Relaxed structures: amorphous SiO2/HfO2 with an oxide layer of 50% Sc and 50% Yb

Each slab has the added oxide between SiO2 below and HfO2 above. Learned potentials melted, quenched and relaxed it. DFT then relaxed only its middle, for up to 12 steps.

A slab (Hf24O108Sc4Si24Yb4), relaxed in r2SCAN:
164
Lattice="10.5 0 0 0 10.5 0 0 0 29" pbc="T T F"
O 0.8 4.905 5.313
O 2.121 7.28 5.297
O 3.674 9.359 5.602
O 4.831 1.484 5.706
O 0.813 2.128 5.658
O 10.127 7.461 5.668
O 3.021 3.514 5.774
Si 0.868 6.426 5.88
O 6.137 9.443 5.937
Si 1.425 3.586 6.061
O 0.05 10.174 6.071
Si 4.831 10.38 6.18
Si 3.241 7.932 6.269
O 5.405 4.219 6.447
Si 4.372 2.923 6.462
O 4.287 6.705 6.453
Si 9.913 8.779 6.621
O 6.742 6.724 6.689
Si 0.687 0.964 6.808
Si 6.857 8.357 6.933
O 8.355 8.876 6.851
Si 5.452 5.758 7.06
O 1.055 6.288 7.499
O 2.126 0.716 7.551
O 1.073 3.748 7.636
O 2.691 8.242 7.786
O 4.603 10.493 7.773
O 10.264 1.556 8.032
O 4.023 2.496 8.005
O 0.096 8.623 8.084
Si 3.498 0.993 8.403
Si 1.317 7.613 8.389
O 6.269 8.581 8.419
O 5.309 5.519 8.666
Si 0.381 2.865 8.791
O 9.532 3.535 9.354
Si 6.894 9.08 9.83
O 8.26 9.97 9.877
O 3.494 0.654 9.956
O 1.523 2.742 9.966
O 3.103 4.875 10.029
Si 4.458 5.799 10.022
O 1.372 7.505 10.012
O 6.978 2.665 10.091
O 7.8 5.268 10.092
O 4.144 7.35 10.15
Si 8.198 3.703 10.256
O 5.731 9.98 10.484
O 7.211 7.734 10.636
Sc 5.429 1.574 10.742
Sc 3.868 9.167 10.671
Si 2.588 3.598 10.888
Si 8.046 6.469 11.139
O 9.629 6.74 11.234
O 5.3 5.293 11.319
Si 0.401 7.723 11.334
O 10.409 9.269 11.268
Si 9.061 10.163 11.297
O 9.562 1.207 11.459
O 3.874 2.803 11.505
O 8.74 3.654 11.817
O 1.735 4.125 12.21
O 8.089 9.813 12.537
O 5.751 1.182 12.634
Si 9.204 2.33 12.565
O 7.415 6.17 12.616
O 3.976 9.055 12.578
O 1.169 7.506 12.729
Si 5.903 5.603 12.773
O 10.462 2.637 13.57
Si 1.383 3.431 13.626
O 4.896 6.637 13.568
O 8.202 1.815 13.7
Yb 4.595 2.576 13.711
O 5.942 4.277 13.677
Hf 6.947 0.174 13.94
Si 4.511 8.248 13.852
O 2.485 2.359 14.081
O 5.86 8.972 14.448
Hf 1.012 8.013 14.653
O 3.215 7.951 14.816
O 1.344 4.415 14.937
O 9.658 7.514 15.014
O 1.043 9.907 15.047
O 5.887 1.612 15.373
Sc 9.288 1.783 15.514
O 4.123 3.802 15.494
Yb 3.301 5.869 15.491
O 8.248 10.483 15.486
O 8.632 3.638 15.752
Yb 6.524 4.461 15.86
Sc 9.54 5.502 15.879
O 3.258 0.839 15.952
O 7.712 6.166 16.072
Yb 7.886 8.332 16.099
O 1.385 6.745 16.227
Si 1.772 0.182 16.257
Hf 2.525 2.911 16.275
O 0.838 1.57 16.365
O 5.033 6.157 16.507
Hf 5.061 0.965 17.056
O 5.892 9.689 17.264
O 2.53 4.608 17.544
O 2.05 9.732 17.53
O 10.135 5.146 17.782
O 9.043 8.63 17.759
O 6.125 4.272 17.941
O 3.562 2.296 17.961
Hf 1.33 6.212 18.197
Hf 5.059 6.089 18.454
O 3.248 7.147 18.607
O 8.511 2.496 18.662
O 6.003 1.385 18.762
O 6.247 7.523 18.95
O 0.966 2.583 19.146
Hf 6.26 9.457 19.227
Hf 9.849 3.766 19.301
O 0.803 7.751 19.318
Hf 2.575 8.98 19.319
Hf 6.785 3.154 19.378
Hf 2.675 3.478 19.378
Hf 9.845 9.175 19.413
O 4.36 9.885 19.784
O 4.392 4.737 19.858
O 8.077 4.689 19.942
O 1.205 4.995 19.863
O 8.06 10.046 19.91
O 1.002 10.202 19.894
O 2.77 3.6 21.485
O 6.267 3.602 21.487
O 9.768 3.596 21.489
O 2.769 8.848 21.501
O 6.267 8.849 21.502
O 9.768 8.845 21.5
O 2.769 0.874 21.689
O 6.272 0.874 21.691
O 9.77 0.869 21.694
O 2.768 6.126 21.686
O 6.274 6.126 21.691
O 9.771 6.124 21.687
Hf 1.02 5.011 21.971
Hf 4.52 5.014 21.971
Hf 8.022 5.012 21.975
Hf 1.021 10.26 21.985
Hf 4.519 10.261 21.985
Hf 8.018 10.259 21.987
Hf 6.27 2.35 23.072
Hf 9.771 2.345 23.073
Hf 2.771 2.35 23.071
Hf 2.77 7.593 23.081
Hf 6.272 7.595 23.082
Hf 9.771 7.592 23.081
O 1.022 3.64 23.442
O 4.516 3.642 23.442
O 8.016 3.639 23.444
O 1.02 1.202 23.503
O 4.52 1.203 23.502
O 8.02 1.201 23.506
O 1.019 6.446 23.502
O 4.52 6.447 23.5
O 8.025 6.446 23.505
O 1.02 8.887 23.456
O 4.519 8.887 23.456
O 8.015 8.886 23.458

A slab (Hf24O108Sc4Si24Yb4), relaxed in r2SCAN:
164
Lattice="10.5 0 0 0 10.5 0 0 0 29" pbc="T T F"
O 8.537 1.519 5.355
O 7.627 9.33 5.391
O 7.318 6.586 5.457
O 8.149 4.062 5.63
O 9.685 7.836 5.587
O 0.241 3.421 5.698
O 1.026 5.926 5.861
Si 9.214 2.897 6.014
O 5.529 4.662 6.002
Si 8.112 7.9 6.021
Si 7.677 0.293 6.086
O 2.837 4.144 6.249
Si 7.079 5.138 6.191
Si 0.442 7.311 6.44
O 6.146 0.677 6.519
Si 1.261 4.443 6.499
O 1.574 8.473 6.706
Si 4.309 4.074 6.927
O 4.557 2.524 7.24
O 8.451 0.153 7.503
O 9.367 2.627 7.612
O 7.882 7.853 7.642
Si 5.653 1.527 7.838
O 7.405 5.312 7.783
O 10.353 6.924 7.89
O 3.285 7.091 8.003
O 0.984 4.418 8.118
Si 2.449 8.462 8.089
Si 8.473 1.536 8.372
O 7.002 2.208 8.442
O 4.376 4.827 8.362
O 3.362 9.729 8.437
Si 7.291 6.694 8.631
O 5.745 7.101 8.78
Si 4.351 6.326 8.938
O 2.722 2.143 8.958
O 5.011 0.838 9.127
Si 1.249 2.885 9.207
Si 3.42 0.673 9.306
O 0.57 1.308 9.339
Si 10.468 7.787 9.296
O 1.541 8.261 9.412
O 9.813 9.284 9.41
O 8.735 1.107 9.924
O 8.208 6.861 9.894
Si 10.092 0.23 10.155
O 3.815 6.356 10.452
O 1.03 3.573 10.649
O 10.362 6.985 10.724
O 3.203 0.42 10.911
O 9.302 4.794 11.4
Si 8.757 6.324 11.361
O 4.557 8.773 11.586
Si 3.764 7.332 11.697
O 10.488 10.309 11.687
O 7.103 5.905 11.789
Si 0.064 3.95 11.955
Si 4.139 10.283 12.05
Sc 0.404 8.318 12.274
O 2.393 7.724 12.411
O 5.464 0.62 12.456
O 9.038 7.397 12.631
O 10.114 2.626 12.725
O 4.692 6.579 12.856
O 0.865 4.978 12.961
Si 6.203 5.847 13.072
O 3.299 10.167 13.481
O 8.013 10.424 13.491
Yb 10.027 0.819 13.712
Si 6.445 0.251 13.764
O 5.818 4.494 13.862
O 0.069 8.945 14.198
O 6.897 6.707 14.281
Yb 4.148 8.095 14.39
Yb 8.233 8.368 14.403
O 5.913 9.338 14.376
O 2.752 3.954 14.489
Si 1.441 4.93 14.495
Yb 4.516 2.983 14.614
O 6.325 1.599 14.679
O 1.328 0.944 14.805
O 1.897 6.546 14.829
Si 2.653 0.148 14.966
O 0.294 4.543 15.622
O 2.547 9.138 15.684
O 3.824 0.936 15.779
Sc 6.365 5.477 15.832
Hf 0.867 7.938 15.798
O 9.071 1.249 15.871
O 4.819 7.109 15.99
O 9.41 7.485 16.004
Sc 7.521 2.447 16.131
O 8.066 4.369 16.132
O 5.124 3.964 16.337
Hf 9.874 4.371 17.279
O 0.663 6.465 17.528
O 7.896 8.99 17.497
O 6.113 1.942 17.588
O 0.576 2.599 17.645
O 0.321 9.335 17.586
Hf 4.422 0.831 17.763
Sc 9.78 0.988 17.789
O 5.912 5.961 17.841
O 5.191 9.471 17.788
O 3.292 5.873 17.861
Hf 4.488 7.548 17.882
O 3.427 2.615 17.968
O 8.578 2.828 18.114
Hf 9.408 7.764 18.094
Hf 4.438 4.301 18.224
O 8.733 5.802 18.31
O 2.806 0.449 18.884
O 2.785 8.02 18.944
Hf 6.88 9.458 19.126
O 8.191 0.522 19.214
Hf 1.764 2.58 19.206
Hf 1.742 6.028 19.22
Hf 7.113 2.191 19.313
Hf 1.473 9.511 19.274
Hf 7.117 6.133 19.384
O 0.414 4.377 19.511
O 0.41 0.817 19.701
O 5.589 0.753 19.718
O 5.962 4.16 19.653
O 2.927 4.294 19.685
O 5.594 7.669 19.676
O 8.104 7.858 19.701
O 0.325 7.737 19.769
O 6.769 2.507 21.349
O 6.767 9.518 21.348
O 1.522 2.502 21.37
O 1.52 6.007 21.373
O 6.767 6.011 21.352
O 1.521 9.509 21.372
O 4.238 6.011 21.55
O 4.24 2.509 21.553
O 9.494 2.504 21.558
O 9.495 6.008 21.56
O 4.238 9.51 21.551
O 9.494 9.507 21.555
Hf 5.357 0.76 21.832
Hf 5.356 4.26 21.833
Hf 5.355 7.762 21.831
Hf 0.112 0.756 21.852
Hf 0.109 4.255 21.855
Hf 0.11 7.758 21.855
Hf 8.017 2.505 22.938
Hf 8.017 6.008 22.939
Hf 8.018 9.509 22.937
Hf 2.776 2.506 22.952
Hf 2.776 6.008 22.953
Hf 2.776 9.508 22.953
O 1.481 0.76 23.329
O 6.725 0.764 23.309
O 1.479 4.257 23.329
O 6.724 4.262 23.306
O 1.481 7.759 23.329
O 6.725 7.767 23.302
O 3.925 0.757 23.37
O 9.167 0.755 23.371
O 3.924 4.26 23.367
O 9.163 4.255 23.37
O 3.925 7.758 23.369
O 9.165 7.759 23.372

A slab (Hf24O108Sc4Si24Yb4), relaxed in r2SCAN:
164
Lattice="10.5 0 0 0 10.5 0 0 0 29" pbc="T T F"
O 0.289 7.352 5.485
O 8.168 8.371 5.483
O 7.539 0.433 5.643
O 5.524 9.154 5.615
O 8.546 5.795 5.692
O 2.95 8.216 5.69
O 7.878 3.098 6.019
Si 9.219 7.242 6.018
Si 7.068 9.426 6.085
O 3.415 0.221 6.345
Si 4.06 9.236 6.344
O 9.895 1.526 6.412
O 10.325 4.081 6.39
Si 1.636 7.568 6.411
Si 8.265 1.59 6.52
O 1.94 2.366 6.538
Si 8.732 4.411 6.511
Si 0.412 2.685 6.955
O 2.099 6.208 7.184
Si 2.875 1.327 7.389
O 9.375 7.399 7.635
O 1.203 8.597 7.601
O 7.112 9.356 7.717
O 4.313 8.902 7.895
O 4.19 2.051 8.035
O 7.849 1.303 8.099
O 8.316 4.594 8.055
O 9.588 9.929 8.349
Si 10.303 8.498 8.398
O 1.874 0.763 8.579
O 0.317 2.795 8.584
O 5.764 4.244 8.584
O 3.12 4.274 8.609
Si 2.657 5.803 8.659
Si 8.041 10.284 8.684
Si 4.426 3.384 8.938
O 3.954 6.67 9.114
Si 7.243 4.578 9.24
Si 4.293 8.232 9.344
Si 1.01 1.738 9.622
O 1.538 5.887 9.846
O 7.718 6.03 9.933
O 9.976 7.868 9.897
O 5.685 8.342 10.161
O 3.106 8.907 10.25
O 7.605 10.1 10.199
O 7.482 3.467 10.378
O 10.393 0.934 10.521
O 4.575 3.106 10.502
O 1.908 2.484 10.685
Si 8.904 6.866 10.664
Si 6.852 8.969 11.073
Si 1.108 6.018 11.404
O 9.962 5.942 11.546
O 7.982 7.877 11.627
Si 2.641 8.623 11.769
O 1.531 7.488 11.925
Yb 3.235 3.272 11.989
Si 7.565 3.256 11.977
Si 9.908 1.108 12.073
O 8.911 2.369 12.248
O 1.873 4.989 12.419
O 6.379 9.666 12.434
O 3.999 8.146 12.524
O 2.026 9.891 12.522
O 6.311 2.478 12.648
O 7.795 4.671 12.726
O 9.313 10.25 12.662
O 0.684 1.565 13.04
O 3.356 1.49 13.316
Yb 5.497 0.786 13.408
Si 1.949 0.679 13.475
O 4.072 4.224 13.917
Yb 8.143 9.143 13.882
Sc 9.072 4.96 14.136
Si 4.446 8.197 14.067
O 5.985 7.736 14.301
Sc 2.266 5.394 14.513
O 0.357 5.95 14.632
O 7.297 0.508 14.718
O 4.215 9.69 14.708
O 3.477 7.133 14.891
O 1.794 0.369 15.092
Si 4.995 3.712 15.122
O 6.609 4.067 15.204
O 8.257 6.528 15.17
O 5.14 2.066 15.339
O 9.129 3.248 15.348
O 9.764 8.987 15.33
Sc 6.338 6.235 15.556
Hf 7.442 2.139 15.76
O 1.9 3.88 15.881
Hf 3.597 0.817 16.225
Sc 10.044 7.079 16.171
O 4.546 4.584 16.412
Hf 0.353 10.067 16.584
Hf 0.177 3.427 16.766
Yb 3.508 8.082 16.884
O 10.161 1.475 16.987
O 9.983 5.234 17.099
O 5.434 7.008 17.144
O 1.168 8.275 17.147
O 4.787 10.047 17.163
O 2.17 0.151 17.533
O 2.376 6.16 17.487
O 7.108 1.442 17.581
O 3.682 2.237 17.643
Hf 3.159 4.385 17.836
O 9.291 9.929 17.933
O 8.927 7.202 18.088
O 1.523 3.258 18.456
O 9.14 3.347 18.516
Hf 5.807 0.035 18.789
Hf 9.11 1.388 18.845
Hf 9.137 5.331 18.919
O 3.654 7.952 19.026
Hf 2.27 1.453 19.088
Hf 5.497 6.882 19.132
O 6.544 8.656 19.051
Hf 1.685 7.299 19.169
O 4.065 5.302 19.448
Hf 8.854 8.69 19.363
O 4.002 0.462 19.649
O 0.4 0.815 19.612
O 7.228 5.706 19.573
O 7.661 0.238 19.716
O 0.446 5.712 19.664
O 0.292 8.527 19.726
O 2.14 1.719 21.256
O 5.636 1.716 21.255
O 9.139 1.714 21.255
O 2.132 6.967 21.25
O 5.639 6.965 21.252
O 9.141 6.964 21.252
O 2.138 4.441 21.446
O 5.639 4.439 21.446
O 9.139 4.436 21.442
O 2.139 9.693 21.447
O 5.638 9.689 21.444
O 9.139 9.689 21.443
Hf 0.39 0.309 21.738
Hf 3.889 0.31 21.738
Hf 7.389 0.307 21.737
Hf 0.388 5.559 21.734
Hf 3.888 5.557 21.734
Hf 7.39 5.556 21.735
Hf 2.138 2.973 22.839
Hf 5.638 2.971 22.837
Hf 9.139 2.972 22.837
Hf 2.137 8.221 22.835
Hf 5.638 8.222 22.834
Hf 9.139 8.221 22.835
O 0.389 1.681 23.21
O 3.889 1.682 23.211
O 7.388 1.68 23.206
O 0.388 6.93 23.208
O 3.884 6.932 23.202
O 7.39 6.93 23.204
O 0.386 4.123 23.264
O 3.888 4.123 23.264
O 7.39 4.122 23.265
O 0.387 9.372 23.264
O 3.889 9.372 23.264
O 7.388 9.371 23.263

A slab (Hf24O108Sc4Si24Yb4), relaxed in r2SCAN:
164
Lattice="10.5 0 0 0 10.5 0 0 0 29" pbc="T T F"
O 8.62 4.161 5.212
O 5.714 4.137 5.404
O 0.747 5.16 5.37
O 2.702 7.331 5.497
O 5.277 7.773 5.684
O 3.892 2.138 5.832
O 7.341 6.293 5.821
Si 7.195 4.681 5.882
Si 10.064 4.243 6.032
O 3.81 9.864 6.009
O 3.202 4.806 6.12
Si 2.022 5.938 6.087
Si 4.367 3.67 6.255
Si 3.845 8.242 6.252
O 0.061 2.708 6.381
Si 6.628 7.547 6.538
O 7.486 8.92 6.47
O 9.301 0.423 6.65
Si 3.911 0.792 6.79
Si 8.727 9.537 7.301
O 7.202 4.192 7.42
O 9.757 8.275 7.383
Si 9.943 1.676 7.505
O 9.688 4.899 7.483
O 1.394 6.51 7.469
O 2.667 0.768 7.8
O 5.21 1.019 7.786
O 4.679 3.568 7.844
O 3.847 7.892 7.856
O 6.277 7.185 8.104
Si 0.535 7.675 8.19
Si 8.517 4.153 8.34
O 1.433 8.998 8.434
O 8.979 2.593 8.456
O 0.371 0.977 8.636
Si 1.675 0.043 8.838
Si 5.148 2.332 8.773
O 8.257 10.079 8.752
Si 4.896 7.31 8.962
O 6.488 2.71 9.624
O 10.412 7.08 9.573
O 8.57 5.008 9.709
O 5.042 8.667 9.868
O 4.169 1.832 10.04
O 0.72 4.528 10.039
O 4.418 6.222 10.083
Si 10.039 5.58 10.2
O 2.317 10.431 10.285
Si 8.167 9.936 10.391
O 6.918 0.448 10.869
O 7.854 8.457 10.912
Sc 4.279 10.039 10.906
Si 6.85 2.088 11.116
O 9.6 10.285 11.199
Si 3.994 2.257 11.692
Si 4.162 6.546 11.662
O 8.122 2.668 11.843
O 9.979 5.946 11.789
Sc 1.103 0.325 11.878
O 3.232 3.601 11.941
Yb 1.231 4.234 12.03
Yb 9.568 8.014 11.993
O 1.179 8.646 12.011
O 0.615 2.175 12.086
O 5.575 2.333 12.119
O 2.576 6.194 12.093
O 3.804 8.172 12.152
O 3.389 0.869 12.327
O 5.303 5.994 12.637
Si 2.256 7.725 12.723
Yb 9.417 2.128 13.309
O 10.424 4.151 13.826
O 0.541 0.271 14.02
O 9.429 8.492 14.03
O 1.929 7.58 14.266
Hf 6.1 5.508 14.372
O 8.547 0.539 14.524
O 7.977 4.972 14.613
Si 9.665 9.918 14.669
Si 9.476 4.52 15.052
O 5.01 4.185 15.185
O 3.135 1.861 15.534
O 9.337 2.88 15.576
O 5.826 6.983 15.644
Hf 1.655 0.644 15.723
O 2.709 9.604 16.111
O 6.803 2.283 16.157
Hf 4.842 2.525 16.234
Sc 1.627 7.826 16.164
O 10.371 9.792 16.186
O 10.036 5.371 16.303
O 3.278 6.827 16.539
Si 8.284 2.352 16.708
Si 4.817 7.11 16.88
O 8.528 1.01 17.623
O 1.346 0.901 17.76
O 4.999 0.865 17.808
O 5.026 8.49 17.832
O 4.433 3.416 17.928
O 8.584 3.501 17.903
O 1.452 3.645 18.108
O 4.986 5.993 18.076
O 1.438 6.129 18.136
O 1.266 8.772 18.113
Hf 10.307 4.852 18.241
O 8.395 8.972 18.159
Yb 3.228 10.096 18.27
Hf 10.127 10.112 18.298
Sc 6.673 10.162 18.306
Hf 3.146 5.005 18.464
O 9.878 6.433 19.407
O 6.756 1.127 19.645
Hf 1.418 2.246 19.563
Hf 4.972 2.29 19.576
O 3.161 1.229 19.701
O 10.127 1.162 19.662
Hf 8.336 2.411 19.667
Hf 5.087 7.379 19.713
Hf 1.424 7.54 19.657
Hf 8.337 7.663 19.698
O 6.819 6.469 19.795
O 3.218 6.405 19.887
O 10.125 3.712 20.035
O 3.12 8.884 20.04
O 6.514 8.99 20.043
O 6.626 3.545 20.093
O 3.154 3.747 20.084
O 10.185 8.941 20.09
O 1.388 2.54 21.715
O 4.887 2.545 21.713
O 8.395 2.54 21.715
O 1.391 7.789 21.723
O 4.89 7.794 21.721
O 8.399 7.789 21.724
O 1.39 5.068 21.916
O 4.891 5.072 21.908
O 8.392 5.068 21.913
O 1.387 10.317 21.918
O 4.889 10.319 21.912
O 8.392 10.316 21.917
Hf 3.141 3.957 22.197
Hf 6.64 3.958 22.196
Hf 10.141 3.955 22.201
Hf 3.137 9.206 22.205
Hf 6.639 9.206 22.205
Hf 10.141 9.203 22.209
Hf 1.388 1.295 23.303
Hf 4.888 1.295 23.297
Hf 8.389 1.292 23.301
Hf 1.391 6.54 23.307
Hf 4.892 6.542 23.303
Hf 8.394 6.539 23.306
O 3.139 0.149 23.727
O 6.637 0.149 23.725
O 10.137 0.147 23.731
O 3.138 2.59 23.671
O 6.637 2.589 23.667
O 10.138 2.588 23.677
O 3.144 5.395 23.724
O 6.641 5.395 23.724
O 10.14 5.393 23.729
O 3.139 7.838 23.679
O 6.642 7.837 23.677
O 10.144 7.836 23.686

A slab (Hf24O108Sc4Si24Yb4), relaxed in r2SCAN:
164
Lattice="10.5 0 0 0 10.5 0 0 0 29" pbc="T T F"
O 6.755 5.609 5.348
O 3.919 6.022 5.338
O 9.316 6.219 5.356
O 10.026 8.776 5.355
O 8.464 3.611 5.523
O 1.366 6.71 5.521
O 8.96 0.891 5.737
Si 8.218 5.173 5.922
Si 10.4 7.28 5.923
O 2.693 2.35 6.035
Si 5.292 5.45 6.022
O 5.055 3.831 6.089
O 0.951 0.298 6.202
Si 9.948 10.167 6.205
Si 8.991 2.382 6.442
Si 2.692 6.386 6.373
O 4.995 1.237 6.73
Si 4.161 2.634 6.707
O 0.071 2.704 6.714
Si 1.38 1.749 6.801
O 3.12 7.67 7.267
O 5.299 9.043 7.341
O 5.401 6.365 7.389
O 2.547 5.173 7.466
O 8.339 5.241 7.541
O 10.437 7.407 7.553
O 9.418 9.768 7.703
O 8.08 2.36 7.795
Si 5.199 0.071 7.856
Si 4.609 7.704 7.924
O 3.86 3.095 8.229
O 1.715 1.569 8.364
O 6.625 0.3 8.563
Si 9.597 8.398 8.553
O 3.906 0.121 8.834
Si 3.162 4.442 8.794
O 8.208 7.57 8.822
Si 8.342 5.941 8.981
Si 7.727 1.429 9.058
Si 2.775 1.124 9.548
O 1.737 4.171 9.526
O 4.409 7.769 9.484
O 9.788 5.37 9.581
O 9.159 0.918 9.663
O 4.178 4.816 9.961
O 7.313 5.141 10.031
O 10.257 8.74 10.026
O 7.057 2.447 10.111
Si 0.357 4.415 10.336
O 1.48 0.629 10.472
Si 10.436 1.26 10.644
O 3.578 2.17 10.581
O 10.409 2.884 10.739
Si 7.053 3.814 10.986
Si 4.099 3.635 11.129
Si 4.162 7.909 11.08
O 2.906 6.874 11.449
O 3.812 9.447 11.52
Si 10.356 9.119 11.638
O 5.585 3.713 11.724
O 0.757 5.257 11.66
O 5.494 7.371 11.765
O 10.012 0.275 11.923
O 3.065 4.226 12.225
Si 2.227 5.656 12.233
O 8.046 3.663 12.257
O 9.196 8.302 12.439
O 1.233 8.907 12.446
O 1.7 1.545 13.149
Hf 2.94 10.338 13.142
Yb 5.793 7.861 13.708
Si 7.984 2.967 13.764
O 2.001 5.849 13.815
O 7.197 1.533 13.884
Si 9.172 8.288 14.087
O 3.667 8.56 14.069
O 9.535 2.664 14.176
Hf 0.187 0.913 14.267
O 4.25 0.759 14.384
Sc 1.728 7.873 14.357
Sc 1.778 3.752 14.507
O 7.742 7.802 14.617
O 9.429 9.807 14.638
O 7.061 3.966 14.699
O 10.257 7.248 14.72
O 1.664 10.062 14.754
O 3.619 3.405 14.937
O 5.002 6.384 14.911
Hf 5.207 4.507 15.234
Hf 6.107 0.785 15.351
O 5.838 9.304 15.384
O 1.165 2.012 15.728
Sc 3.139 1.283 16.081
Sc 4.128 8.298 16.192
O 1.274 4.474 16.268
O 2.183 7.717 16.258
Yb 10.338 6.016 16.564
O 5.151 1.994 16.699
Yb 7.535 8.667 16.728
O 7.201 0.297 16.934
O 3.348 10.023 17.002
O 5.128 4.837 17.148
O 8.321 6.683 17.262
Hf 0.933 2.831 17.626
O 5.713 7.62 17.595
O 0.048 7.803 17.647
O 0.658 0.521 17.778
O 9.796 4.067 17.762
Hf 1.589 9.069 17.814
O 2.902 2.692 17.896
Hf 6.786 5.731 18.197
Hf 4.862 3.144 18.313
O 7.022 3.784 18.41
O 2.897 8.022 18.793
O 8.474 9.428 18.834
Yb 6.729 0.443 19.048
Hf 9.874 0.396 19.336
O 8.346 1.741 19.395
Hf 9.573 7.314 19.395
Hf 4.65 7.686 19.428
Hf 8.862 3.727 19.471
O 0.263 2.396 19.611
O 5.524 2.058 19.738
O 8.194 5.758 19.651
O 5.477 5.879 19.727
O 0.328 5.916 19.773
O 0.469 9.185 19.77
O 5.709 9.252 19.835
O 4.382 0.496 21.439
O 9.633 0.501 21.436
O 4.386 3.997 21.439
O 9.636 4.002 21.438
O 4.388 7.502 21.442
O 9.639 7.494 21.439
O 1.657 0.495 21.632
O 6.907 0.497 21.635
O 1.661 3.997 21.634
O 6.911 3.998 21.633
O 1.666 7.496 21.633
O 6.913 7.495 21.634
Hf 0.543 2.247 21.919
Hf 5.793 2.247 21.922
Hf 0.545 5.747 21.923
Hf 5.797 5.746 21.923
Hf 0.546 9.244 21.919
Hf 5.794 9.245 21.924
Hf 3.128 0.495 23.021
Hf 8.378 0.497 23.02
Hf 3.129 3.994 23.023
Hf 8.38 3.997 23.022
Hf 3.132 7.495 23.024
Hf 8.382 7.495 23.023
O 1.979 2.244 23.449
O 4.42 2.246 23.391
O 7.23 2.248 23.45
O 9.67 2.249 23.389
O 4.423 5.744 23.392
O 9.674 5.746 23.394
O 1.981 9.244 23.448
O 4.423 9.247 23.396
O 7.232 9.245 23.449
O 9.672 9.248 23.387
O 1.982 5.746 23.452
O 7.233 5.746 23.452

A slab (Hf24O108Sc4Si24Yb4), relaxed in r2SCAN:
164
Lattice="10.5 0 0 0 10.5 0 0 0 29" pbc="T T F"
O 10.09 9.16 5.225
O 9.346 1.275 5.309
O 10.116 6.56 5.295
O 9.196 4.045 5.441
O 2.081 8.043 5.535
Si 0.441 7.893 5.806
O 7.469 5.895 5.975
Si 9.2 10.285 6.001
Si 9.087 5.543 6.086
O 4.703 9.292 6.125
O 7.614 9.796 6.097
Si 9.341 2.633 6.23
O 5.853 1.203 6.291
O 4.55 5.86 6.282
Si 3.198 8.731 6.607
Si 6.062 10.117 6.636
Si 6.083 5.442 6.748
O 5.995 3.833 6.752
O 0.166 2.857 7.132
Si 6.465 2.39 7.234
O 8.076 2.392 7.21
O 2.293 9.936 7.201
O 0.282 7.858 7.448
O 10.027 10.475 7.406
O 1.754 5.787 7.549
Si 3.392 6.002 7.483
O 9.614 5.577 7.663
O 3.493 7.612 7.759
Si 1.002 10.329 8.101
O 6.267 6.156 8.191
Si 0.398 6.431 8.258
O 6.15 9.936 8.253
O 3.85 4.76 8.453
O 1.461 1.271 8.682
Si 0.568 2.601 8.674
O 6.029 2.026 8.752
O 8.064 0.763 9.242
O 1.537 3.747 9.271
O 0.634 9.506 9.49
Si 7.204 9.914 9.476
O 8.441 8.863 9.65
O 9.845 2.612 9.714
Si 6.613 5.755 9.739
Si 2.888 4.461 9.754
O 0.236 6.562 9.808
O 6.112 4.216 10.026
Si 6.257 2.66 10.225
O 8.161 5.755 10.171
Si 8.867 1.554 10.383
O 2.6 5.898 10.444
Si 9.829 9.367 10.453
O 5.754 6.642 10.767
O 3.557 3.589 10.944
O 6.404 9.953 10.912
O 7.681 2.417 11.116
O 9.592 0.345 11.178
O 5.286 1.806 11.229
Hf 9.568 6.432 11.407
O 9.965 8.334 11.665
Si 5.568 0.384 11.937
Si 2.241 6.259 11.978
O 2.586 7.86 12.146
O 4.047 10.218 12.142
Si 3.938 3.841 12.519
O 0.747 5.883 12.479
Sc 6.077 6.199 12.632
O 5.553 4.11 12.809
O 8.052 6.53 12.838
O 3.307 5.34 12.867
Si 3.715 8.762 12.855
O 5.052 7.909 13.14
O 0.334 1.915 13.313
O 6.354 0.663 13.371
O 3.361 2.643 13.418
Yb 2.168 0.937 13.591
O 8.774 3.807 13.677
Sc 6.941 2.915 13.786
Si 9.763 2.642 14.276
O 3.294 9.212 14.364
O 8.834 9.147 14.705
O 6.112 6.32 14.839
Yb 8.388 7.157 14.813
O 8.536 1.68 14.886
Hf 7.503 10.414 15.032
Hf 4.57 7.686 15.243
O 3.001 6.552 15.481
O 1.615 0.85 15.582
O 0.207 3.21 15.587
O 6.318 3.395 15.609
O 6.197 9.036 15.637
Yb 1.414 5.322 15.78
O 10.185 6.605 15.962
Si 1.284 2.177 16.414
O 2.631 3.106 16.49
Sc 6.418 5.295 16.528
O 7.674 7.05 16.933
O 7.403 0.389 17.109
Sc 6.987 2.413 17.262
O 4.775 7.621 17.259
O 7.938 4.309 17.468
Hf 9.609 7.364 17.748
Hf 6.472 8.814 17.749
O 1.87 5.036 17.834
O 0.673 1.872 17.885
O 4.949 5.011 17.871
O 4.777 10.055 17.931
Hf 3.537 3.608 18.216
O 5.225 2.346 18.307
O 1.052 7.774 18.334
Yb 3.06 8.718 18.257
O 8.623 9.012 18.335
O 8.21 2.26 18.976
O 9.826 5.935 19.078
Hf 8.435 0.317 19.259
Hf 8.521 4.274 19.323
O 2.93 2.039 19.427
Hf 1.556 6.089 19.43
O 6.327 7.604 19.355
Hf 4.691 0.743 19.482
Hf 5.093 6.179 19.538
O 3.279 7.149 19.577
Hf 0.954 1.864 19.846
O 6.601 10.274 19.846
O 10.299 0.167 19.924
O 10.379 3.611 20.032
O 3.202 4.666 19.965
O 6.688 4.727 19.998
O 3.21 9.946 19.98
O 4.966 0.648 21.593
O 1.455 0.653 21.588
O 8.466 0.653 21.59
O 1.45 5.901 21.585
O 4.966 5.898 21.587
O 8.454 5.903 21.588
O 1.455 3.377 21.779
O 4.958 3.372 21.777
O 8.456 3.376 21.781
O 1.461 8.628 21.775
O 4.963 8.625 21.78
O 8.462 8.626 21.785
Hf 3.207 4.491 22.066
Hf 6.707 4.495 22.071
Hf 10.204 4.496 22.069
Hf 3.211 9.744 22.072
Hf 6.714 9.743 22.074
Hf 10.211 9.748 22.072
Hf 1.456 1.911 23.17
Hf 4.959 1.91 23.172
Hf 8.458 1.91 23.172
Hf 1.457 7.161 23.165
Hf 4.96 7.157 23.169
Hf 8.46 7.158 23.173
O 3.208 0.619 23.539
O 6.715 0.62 23.543
O 10.211 0.619 23.546
O 3.208 5.868 23.531
O 6.709 5.868 23.545
O 10.205 5.869 23.541
O 3.207 3.06 23.597
O 6.704 3.061 23.601
O 10.206 3.062 23.599
O 3.208 8.308 23.597
O 6.708 8.31 23.602
O 10.214 8.311 23.599
